Relaxed crystal structures

In15IrV15SbO64 (P1), relaxed in r2SCAN:
{"group": "P1", "cell": {"a": 9.45, "b": 11.329, "c": 9.983, "alpha": 88.31, "beta": 92.11, "gamma": 87.07}, "sites": [["Ir", "1a", 0.9915, 0.0744, 0.1194], ["In", "1a", 0.4919, 0.1005, 0.1108], ["In", "1a", 0.9976, 0.5962, 0.1293], ["In", "1a", 0.51, 0.5955, 0.1202], ["In", "1a", 0.9948, 0.0989, 0.6099], ["In", "1a", 0.4869, 0.0919, 0.6188], ["In", "1a", 1.0025, 0.5988, 0.6208], ["In", "1a", 0.5036, 0.5896, 0.6267], ["In", "1a", 0.0063, 0.4024, 0.39], ["In", "1a", 0.5117, 0.399, 0.3813], ["In", "1a", -0.0057, 0.8981, 0.3759], ["In", "1a", 0.4988, 0.9059, 0.3726], ["In", "1a", 0.007, 0.4097, 0.8834], ["In", "1a", 0.5045, 0.3911, 0.8925], ["In", "1a", -0.0066, 0.9072, 0.874], ["In", "1a", 0.4945, 0.902, 0.8778], ["V", "1a", 0.265, 0.3447, 0.1367], ["V", "1a", 0.7754, 0.3359, 0.1242], ["V", "1a", 0.254, 0.8407, 0.1245], ["V", "1a", 0.7576, 0.8397, 0.1243], ["V", "1a", 0.2713, 0.3378, 0.6315], ["V", "1a", 0.7684, 0.3409, 0.6314], ["Sb", "1a", 0.2527, 0.8285, 0.6231], ["V", "1a", 0.7566, 0.84, 0.6268], ["V", "1a", 0.2305, 0.1589, 0.3663], ["V", "1a", 0.7284, 0.1561, 0.3685], ["V", "1a", 0.2552, 0.66, 0.3671], ["V", "1a", 0.7395, 0.6614, 0.378], ["V", "1a", 0.2196, 0.1599, 0.8794], ["V", "1a", 0.7347, 0.1599, 0.8677], ["V", "1a", 0.2413, 0.6578, 0.8842], ["V", "1a", 0.7426, 0.6612, 0.8731], ["O", "1a", 0.1167, 0.0691, 0.2869], ["O", "1a", 0.62, 0.0594, 0.2927], ["O", "1a", 0.1322, 0.5654, 0.309], ["O", "1a", 0.63, 0.5619, 0.3067], ["O", "1a", 0.1167, 0.0613, 0.7988], ["O", "1a", 0.6273, 0.0611, 0.7981], ["O", "1a", 0.1296, 0.5636, 0.8072], ["O", "1a", 0.6313, 0.5622, 0.8095], ["O", "1a", 0.3805, 0.4398, 0.2023], ["O", "1a", 0.8816, 0.4344, 0.2019], ["O", "1a", 0.3678, 0.9371, 0.1906], ["O", "1a", 0.8712, 0.9445, 0.1922], ["O", "1a", 0.3795, 0.4358, 0.7072], ["O", "1a", 0.8757, 0.4396, 0.7005], ["O", "1a", 0.3781, 0.9417, 0.6977], ["O", "1a", 0.8681, 0.9396, 0.6932], ["O", "1a", 0.3676, 0.0613, 0.4373], ["O", "1a", 0.8709, 0.0629, 0.4336], ["O", "1a", 0.3793, 0.5608, 0.4459], ["O", "1a", 0.8791, 0.5633, 0.444], ["O", "1a", 0.3672, 0.064, 0.9402], ["O", "1a", 0.8703, 0.0668, 0.9528], ["O", "1a", 0.3772, 0.5598, 0.9483], ["O", "1a", 0.8794, 0.5664, 0.9476], ["O", "1a", 0.1268, 0.4385, 0.0632], ["O", "1a", 0.6284, 0.4364, 0.0615], ["O", "1a", 0.1195, 0.9407, 0.0515], ["O", "1a", 0.6204, 0.9368, 0.0545], ["O", "1a", 0.1282, 0.438, 0.5657], ["O", "1a", 0.6281, 0.4351, 0.5585], ["O", "1a", 0.1155, 0.9457, 0.5438], ["O", "1a", 0.6235, 0.9343, 0.5519], ["O", "1a", 0.1223, 0.1813, 0.0248], ["O", "1a", 0.6325, 0.2053, 0.0071], ["O", "1a", 0.1434, 0.696, 0.0248], ["O", "1a", 0.6466, 0.7037, 0.0207], ["O", "1a", 0.1391, 0.2023, 0.5114], ["O", "1a", 0.6352, 0.1892, 0.5105], ["O", "1a", 0.1454, 0.704, 0.5211], ["O", "1a", 0.6447, 0.6947, 0.5233], ["O", "1a", 0.3614, 0.3056, 0.4863], ["O", "1a", 0.8574, 0.2996, 0.486], ["O", "1a", 0.3628, 0.7946, 0.4652], ["O", "1a", 0.8546, 0.7973, 0.4824], ["O", "1a", 0.3452, 0.2977, 0.988], ["O", "1a", 0.8556, 0.3086, 0.9745], ["O", "1a", 0.3517, 0.7977, 0.9796], ["O", "1a", 0.8586, 0.804, 0.9825], ["O", "1a", 0.3529, 0.2017, 0.2241], ["O", "1a", 0.856, 0.1923, 0.2021], ["O", "1a", 0.3573, 0.6968, 0.2218], ["O", "1a", 0.8564, 0.7051, 0.2274], ["O", "1a", 0.3481, 0.201, 0.7222], ["O", "1a", 0.8516, 0.1982, 0.7208], ["O", "1a", 0.3604, 0.6973, 0.7287], ["O", "1a", 0.8556, 0.6994, 0.7255], ["O", "1a", 0.1508, 0.3052, 0.2805], ["O", "1a", 0.6555, 0.2957, 0.2765], ["O", "1a", 0.1456, 0.8015, 0.2707], ["O", "1a", 0.646, 0.7989, 0.2767], ["O", "1a", 0.1437, 0.2981, 0.7841], ["O", "1a", 0.6469, 0.3001, 0.7739], ["O", "1a", 0.1397, 0.7976, 0.7818], ["O", "1a", 0.6487, 0.8008, 0.7777]]}

In15IrTaV15O64 (P1), relaxed in r2SCAN:
{"group": "P1", "cell": {"a": 9.46, "b": 11.34, "c": 9.982, "alpha": 88.06, "beta": 92, "gamma": 86.69}, "sites": [["Ir", "1a", 0.992, 0.0736, 0.1201], ["In", "1a", 0.4914, 0.1009, 0.1103], ["In", "1a", 0.9982, 0.5966, 0.1268], ["In", "1a", 0.507, 0.5966, 0.1193], ["In", "1a", 0.9925, 0.1006, 0.6093], ["In", "1a", 0.4911, 0.0944, 0.6184], ["In", "1a", 0.0022, 0.5999, 0.6187], ["In", "1a", 0.5017, 0.5896, 0.6257], ["In", "1a", 0.0058, 0.4027, 0.3898], ["In", "1a", 0.5108, 0.4002, 0.3815], ["In", "1a", 0.9944, 0.8989, 0.3768], ["In", "1a", 0.4999, 0.9058, 0.3733], ["In", "1a", 0.0057, 0.4097, 0.8829], ["In", "1a", 0.5035, 0.3915, 0.8933], ["In", "1a", 0.9963, 0.906, 0.8752], ["In", "1a", 0.4983, 0.9038, 0.8807], ["V", "1a", 0.265, 0.3445, 0.137], ["V", "1a", 0.7752, 0.3372, 0.1244], ["V", "1a", 0.258, 0.8393, 0.1251], ["V", "1a", 0.7604, 0.8397, 0.1249], ["V", "1a", 0.2717, 0.3377, 0.6315], ["V", "1a", 0.7682, 0.342, 0.6316], ["Ta", "1a", 0.2577, 0.8352, 0.6235], ["V", "1a", 0.7591, 0.8406, 0.6278], ["V", "1a", 0.2303, 0.158, 0.3664], ["V", "1a", 0.7284, 0.1563, 0.3665], ["V", "1a", 0.2489, 0.6599, 0.3694], ["V", "1a", 0.7372, 0.661, 0.3771], ["V", "1a", 0.2189, 0.159, 0.8789], ["V", "1a", 0.7354, 0.1603, 0.869], ["V", "1a", 0.2397, 0.657, 0.8805], ["V", "1a", 0.74, 0.6607, 0.8728], ["O", "1a", 0.1172, 0.0677, 0.2883], ["O", "1a", 0.6197, 0.0602, 0.2928], ["O", "1a", 0.1321, 0.5641, 0.3068], ["O", "1a", 0.6297, 0.5621, 0.3053], ["O", "1a", 0.1175, 0.0608, 0.7977], ["O", "1a", 0.629, 0.0619, 0.799], ["O", "1a", 0.1285, 0.5628, 0.8056], ["O", "1a", 0.6306, 0.5623, 0.8085], ["O", "1a", 0.3795, 0.4392, 0.2021], ["O", "1a", 0.8815, 0.4346, 0.2011], ["O", "1a", 0.3683, 0.937, 0.1914], ["O", "1a", 0.8717, 0.9443, 0.1931], ["O", "1a", 0.3789, 0.435, 0.7071], ["O", "1a", 0.8748, 0.4403, 0.7003], ["O", "1a", 0.3822, 0.9417, 0.697], ["O", "1a", 0.8683, 0.9398, 0.695], ["O", "1a", 0.3682, 0.0606, 0.4393], ["O", "1a", 0.8704, 0.0629, 0.4333], ["O", "1a", 0.3789, 0.5615, 0.4449], ["O", "1a", 0.879, 0.5633, 0.4431], ["O", "1a", 0.3681, 0.0631, 0.9398], ["O", "1a", 0.8715, 0.0665, 0.9536], ["O", "1a", 0.3762, 0.5591, 0.9481], ["O", "1a", 0.8786, 0.5664, 0.947], ["O", "1a", 0.1263, 0.4375, 0.0622], ["O", "1a", 0.628, 0.4373, 0.0613], ["O", "1a", 0.1201, 0.9397, 0.0524], ["O", "1a", 0.6214, 0.9377, 0.0566], ["O", "1a", 0.1277, 0.4374, 0.5653], ["O", "1a", 0.6278, 0.4358, 0.558], ["O", "1a", 0.1127, 0.9447, 0.5479], ["O", "1a", 0.6245, 0.9347, 0.5522], ["O", "1a", 0.1225, 0.1792, 0.0244], ["O", "1a", 0.6325, 0.2056, 0.0076], ["O", "1a", 0.1438, 0.696, 0.0229], ["O", "1a", 0.6457, 0.7037, 0.0199], ["O", "1a", 0.1398, 0.201, 0.5115], ["O", "1a", 0.6364, 0.1913, 0.5094], ["O", "1a", 0.1464, 0.7028, 0.5186], ["O", "1a", 0.644, 0.6941, 0.5221], ["O", "1a", 0.3616, 0.3058, 0.4864], ["O", "1a", 0.859, 0.2997, 0.4875], ["O", "1a", 0.3636, 0.796, 0.4679], ["O", "1a", 0.8565, 0.7973, 0.4841], ["O", "1a", 0.3459, 0.2966, 0.9891], ["O", "1a", 0.8553, 0.3084, 0.9748], ["O", "1a", 0.3531, 0.7989, 0.9789], ["O", "1a", 0.8585, 0.8048, 0.9827], ["O", "1a", 0.3526, 0.2008, 0.2247], ["O", "1a", 0.8555, 0.1923, 0.2028], ["O", "1a", 0.3553, 0.6979, 0.2208], ["O", "1a", 0.8564, 0.7047, 0.226], ["O", "1a", 0.3482, 0.1999, 0.7214], ["O", "1a", 0.8517, 0.199, 0.722], ["O", "1a", 0.3578, 0.6952, 0.7278], ["O", "1a", 0.8548, 0.6995, 0.7249], ["O", "1a", 0.1503, 0.3045, 0.2807], ["O", "1a", 0.6555, 0.2972, 0.2764], ["O", "1a", 0.1458, 0.8014, 0.273], ["O", "1a", 0.6473, 0.7991, 0.2778], ["O", "1a", 0.1439, 0.2977, 0.7848], ["O", "1a", 0.6467, 0.3009, 0.7744], ["O", "1a", 0.1402, 0.7966, 0.7798], ["O", "1a", 0.6479, 0.801, 0.7777]]}

BiIn16V15O64 (P1), relaxed in r2SCAN:
{"group": "P1", "cell": {"a": 9.518, "b": 11.41, "c": 10.052, "alpha": 86.98, "beta": 91.92, "gamma": 85.9}, "sites": [["In", "1a", 0.996, 0.099, 0.118], ["In", "1a", 0.4941, 0.0972, 0.1161], ["In", "1a", 1.0045, 0.5922, 0.136], ["In", "1a", 0.5136, 0.596, 0.1321], ["In", "1a", 0.9918, 0.1009, 0.6142], ["In", "1a", 0.4947, 0.0911, 0.6219], ["In", "1a", 1.0088, 0.5963, 0.6305], ["In", "1a", 0.5108, 0.5941, 0.6319], ["In", "1a", 0.0196, 0.3981, 0.4037], ["In", "1a", 0.5181, 0.3989, 0.4011], ["In", "1a", 0.9993, 0.8984, 0.3815], ["In", "1a", 0.5091, 0.9029, 0.3821], ["In", "1a", 0.0195, 0.4004, 0.9007], ["In", "1a", 0.5174, 0.4005, 0.9021], ["In", "1a", 0.9983, 0.906, 0.8879], ["In", "1a", 0.5064, 0.8942, 0.8908], ["V", "1a", 0.2815, 0.3446, 0.1464], ["V", "1a", 0.7817, 0.3429, 0.1456], ["V", "1a", 0.2646, 0.841, 0.1357], ["V", "1a", 0.7688, 0.8378, 0.1344], ["V", "1a", 0.2819, 0.3447, 0.6459], ["V", "1a", 0.7811, 0.3447, 0.6471], ["Bi", "1a", 0.2615, 0.8325, 0.6331], ["V", "1a", 0.7692, 0.8382, 0.6352], ["V", "1a", 0.2319, 0.1529, 0.3727], ["V", "1a", 0.7275, 0.1527, 0.3728], ["V", "1a", 0.2557, 0.6564, 0.3768], ["V", "1a", 0.7461, 0.6568, 0.3854], ["V", "1a", 0.2324, 0.1518, 0.8711], ["V", "1a", 0.7322, 0.1553, 0.8748], ["V", "1a", 0.244, 0.6531, 0.8955], ["V", "1a", 0.7472, 0.6562, 0.8821], ["O", "1a", 0.1247, 0.0619, 0.2975], ["O", "1a", 0.6218, 0.0584, 0.2985], ["O", "1a", 0.1402, 0.5622, 0.3172], ["O", "1a", 0.6378, 0.5604, 0.3169], ["O", "1a", 0.1258, 0.0579, 0.7979], ["O", "1a", 0.6294, 0.0608, 0.804], ["O", "1a", 0.1387, 0.5601, 0.8187], ["O", "1a", 0.6388, 0.5595, 0.8163], ["O", "1a", 0.3887, 0.4376, 0.2185], ["O", "1a", 0.8885, 0.4359, 0.2195], ["O", "1a", 0.3751, 0.9358, 0.2007], ["O", "1a", 0.8749, 0.9368, 0.2009], ["O", "1a", 0.3891, 0.4382, 0.7182], ["O", "1a", 0.8882, 0.4383, 0.7178], ["O", "1a", 0.3928, 0.9461, 0.7127], ["O", "1a", 0.8749, 0.9359, 0.7027], ["O", "1a", 0.3721, 0.0575, 0.447], ["O", "1a", 0.869, 0.0604, 0.443], ["O", "1a", 0.3865, 0.5586, 0.4571], ["O", "1a", 0.8885, 0.5605, 0.4544], ["O", "1a", 0.3736, 0.0601, 0.9469], ["O", "1a", 0.8758, 0.0613, 0.9478], ["O", "1a", 0.3854, 0.5576, 0.9627], ["O", "1a", 0.8863, 0.5613, 0.9573], ["O", "1a", 0.1381, 0.4377, 0.0737], ["O", "1a", 0.6392, 0.4377, 0.0734], ["O", "1a", 0.1267, 0.9347, 0.0615], ["O", "1a", 0.6271, 0.9334, 0.0627], ["O", "1a", 0.1382, 0.4401, 0.5744], ["O", "1a", 0.6379, 0.4368, 0.5729], ["O", "1a", 0.1123, 0.9506, 0.5476], ["O", "1a", 0.6319, 0.9319, 0.5593], ["O", "1a", 0.1412, 0.1938, 0.0111], ["O", "1a", 0.6428, 0.1948, 0.0167], ["O", "1a", 0.1507, 0.6908, 0.0351], ["O", "1a", 0.6504, 0.6977, 0.0248], ["O", "1a", 0.1394, 0.1988, 0.511], ["O", "1a", 0.637, 0.1909, 0.5138], ["O", "1a", 0.1514, 0.6992, 0.5267], ["O", "1a", 0.6558, 0.6921, 0.5295], ["O", "1a", 0.3679, 0.3055, 0.5033], ["O", "1a", 0.8681, 0.3031, 0.505], ["O", "1a", 0.3789, 0.7875, 0.4737], ["O", "1a", 0.8652, 0.7966, 0.4929], ["O", "1a", 0.3704, 0.3035, 1.0051], ["O", "1a", 0.8706, 0.3047, 1.0037], ["O", "1a", 0.3605, 0.7962, 0.9948], ["O", "1a", 0.8645, 0.7992, 0.9935], ["O", "1a", 0.3557, 0.1965, 0.2308], ["O", "1a", 0.854, 0.1964, 0.2294], ["O", "1a", 0.3614, 0.6947, 0.232], ["O", "1a", 0.8623, 0.6991, 0.2342], ["O", "1a", 0.357, 0.1988, 0.7306], ["O", "1a", 0.8559, 0.1975, 0.7308], ["O", "1a", 0.3706, 0.6925, 0.7463], ["O", "1a", 0.8626, 0.6958, 0.7338], ["O", "1a", 0.1574, 0.3017, 0.2871], ["O", "1a", 0.656, 0.3002, 0.2885], ["O", "1a", 0.1551, 0.7996, 0.2842], ["O", "1a", 0.6547, 0.7961, 0.285], ["O", "1a", 0.1562, 0.3005, 0.7869], ["O", "1a", 0.6575, 0.3019, 0.7899], ["O", "1a", 0.1432, 0.7938, 0.7989], ["O", "1a", 0.6579, 0.7974, 0.786]]}

In15IrV15AsO64 (P1), relaxed in r2SCAN:
{"group": "P1", "cell": {"a": 9.43, "b": 11.277, "c": 9.932, "alpha": 88.59, "beta": 92.23, "gamma": 87.46}, "sites": [["Ir", "1a", 0.9933, 0.0751, 0.1204], ["In", "1a", 0.495, 0.0997, 0.1139], ["In", "1a", 0.9993, 0.5993, 0.1275], ["In", "1a", 0.507, 0.5964, 0.1205], ["In", "1a", 1.0002, 0.0946, 0.6146], ["In", "1a", 0.486, 0.0914, 0.6194], ["In", "1a", 0.0024, 0.6006, 0.621], ["In", "1a", 0.5033, 0.592, 0.6253], ["In", "1a", 0.0043, 0.4033, 0.3872], ["In", "1a", 0.51, 0.3972, 0.3795], ["In", "1a", 0.9999, 0.8985, 0.3794], ["In", "1a", 0.497, 0.9033, 0.3763], ["In", "1a", 0.0056, 0.4087, 0.8818], ["In", "1a", 0.5051, 0.3909, 0.8895], ["In", "1a", 0.9982, 0.9028, 0.8738], ["In", "1a", 0.4922, 0.9024, 0.8733], ["V", "1a", 0.2627, 0.3441, 0.1348], ["V", "1a", 0.7729, 0.3356, 0.1233], ["V", "1a", 0.2555, 0.841, 0.1247], ["V", "1a", 0.7568, 0.8411, 0.1248], ["V", "1a", 0.2682, 0.3374, 0.6305], ["V", "1a", 0.7666, 0.3389, 0.6286], ["As", "1a", 0.2535, 0.8272, 0.6235], ["V", "1a", 0.7568, 0.84, 0.6268], ["V", "1a", 0.2337, 0.1606, 0.3683], ["V", "1a", 0.7337, 0.156, 0.3709], ["V", "1a", 0.254, 0.6624, 0.3719], ["V", "1a", 0.7405, 0.6616, 0.3766], ["V", "1a", 0.2232, 0.1606, 0.8811], ["V", "1a", 0.7369, 0.1586, 0.8674], ["V", "1a", 0.243, 0.6607, 0.8781], ["V", "1a", 0.7424, 0.6615, 0.8741], ["O", "1a", 0.1185, 0.0691, 0.2889], ["O", "1a", 0.6239, 0.0583, 0.2958], ["O", "1a", 0.1298, 0.5678, 0.3111], ["O", "1a", 0.6295, 0.5615, 0.3064], ["O", "1a", 0.1178, 0.0608, 0.8031], ["O", "1a", 0.6256, 0.0591, 0.7981], ["O", "1a", 0.1293, 0.564, 0.8055], ["O", "1a", 0.6299, 0.5619, 0.8082], ["O", "1a", 0.3788, 0.4411, 0.2004], ["O", "1a", 0.8804, 0.4359, 0.1996], ["O", "1a", 0.3699, 0.9382, 0.1923], ["O", "1a", 0.8734, 0.9445, 0.1935], ["O", "1a", 0.3786, 0.4362, 0.7048], ["O", "1a", 0.8753, 0.4386, 0.6981], ["O", "1a", 0.3682, 0.9336, 0.6926], ["O", "1a", 0.8708, 0.9396, 0.6945], ["O", "1a", 0.3697, 0.0617, 0.4367], ["O", "1a", 0.876, 0.0612, 0.437], ["O", "1a", 0.3789, 0.5612, 0.445], ["O", "1a", 0.8783, 0.5635, 0.4447], ["O", "1a", 0.3688, 0.0635, 0.9408], ["O", "1a", 0.8714, 0.0668, 0.9533], ["O", "1a", 0.3777, 0.5627, 0.9433], ["O", "1a", 0.879, 0.5657, 0.9465], ["O", "1a", 0.1262, 0.4399, 0.0622], ["O", "1a", 0.6272, 0.4369, 0.0609], ["O", "1a", 0.1218, 0.942, 0.052], ["O", "1a", 0.6213, 0.9368, 0.0532], ["O", "1a", 0.128, 0.4381, 0.5641], ["O", "1a", 0.6275, 0.4349, 0.5572], ["O", "1a", 0.128, 0.9366, 0.5504], ["O", "1a", 0.6235, 0.9356, 0.554], ["O", "1a", 0.1253, 0.1848, 0.0282], ["O", "1a", 0.633, 0.2053, 0.0075], ["O", "1a", 0.1419, 0.7007, 0.0195], ["O", "1a", 0.6469, 0.7032, 0.0218], ["O", "1a", 0.1408, 0.201, 0.5151], ["O", "1a", 0.638, 0.1899, 0.5129], ["O", "1a", 0.1489, 0.707, 0.5272], ["O", "1a", 0.6439, 0.6978, 0.5224], ["O", "1a", 0.3602, 0.3025, 0.4844], ["O", "1a", 0.8568, 0.2983, 0.4817], ["O", "1a", 0.3559, 0.7978, 0.4754], ["O", "1a", 0.8561, 0.7978, 0.4825], ["O", "1a", 0.3444, 0.2984, 0.985], ["O", "1a", 0.8544, 0.3068, 0.9729], ["O", "1a", 0.3541, 0.7978, 0.9795], ["O", "1a", 0.859, 0.8034, 0.9821], ["O", "1a", 0.355, 0.2032, 0.2243], ["O", "1a", 0.8578, 0.1928, 0.204], ["O", "1a", 0.3589, 0.7, 0.2253], ["O", "1a", 0.8559, 0.7051, 0.2278], ["O", "1a", 0.3488, 0.2002, 0.724], ["O", "1a", 0.8526, 0.197, 0.7202], ["O", "1a", 0.3562, 0.7025, 0.7207], ["O", "1a", 0.8566, 0.7011, 0.7268], ["O", "1a", 0.1506, 0.3054, 0.2806], ["O", "1a", 0.6548, 0.2941, 0.2752], ["O", "1a", 0.1454, 0.8012, 0.2701], ["O", "1a", 0.6456, 0.8, 0.2768], ["O", "1a", 0.1433, 0.2976, 0.7821], ["O", "1a", 0.6465, 0.2982, 0.7719], ["O", "1a", 0.1466, 0.8002, 0.7719], ["O", "1a", 0.6476, 0.8, 0.777]]}
